Relaxed crystal structures

PrUTe6 (Amm2), relaxed in r2SCAN+D4:
{"group": "Amm2", "cell": {"a": 4.382, "b": 4.381, "c": 26.284}, "sites": [["Pr", "2a", 0, 0, 0], ["U", "2b", 0.5, 0, 0.3373], ["Te", "2a", 0, 0, 0.2424], ["Te", "2a", 0, 0, 0.5975], ["Te", "2a", 0, 0, 0.8724], ["Te", "2b", 0.5, 0, 0.0976], ["Te", "2b", 0.5, 0, 0.4616], ["Te", "2b", 0.5, 0, 0.7425]]}
